Relaxed crystal structures

ScSnO (P4/nmm), relaxed in PBEsol:
{"group": "P4/nmm", "origin": 2, "cell": {"a": 3.748, "c": 7.288}, "sites": [["Sc", "2c", 0.25, 0.25, 0.1277], ["Sn", "2c", 0.25, 0.25, 0.5947], ["O", "2a", 0.75, 0.25, 0]]}

ScGeO (P4/nmm), relaxed in r2SCAN:
{"group": "P4/nmm", "origin": 2, "cell": {"a": 3.683, "c": 6.898}, "sites": [["Sc", "2c", 0.25, 0.25, 0.1381], ["Ge", "2c", 0.25, 0.25, 0.5555], ["O", "2a", 0.75, 0.25, 0]]}
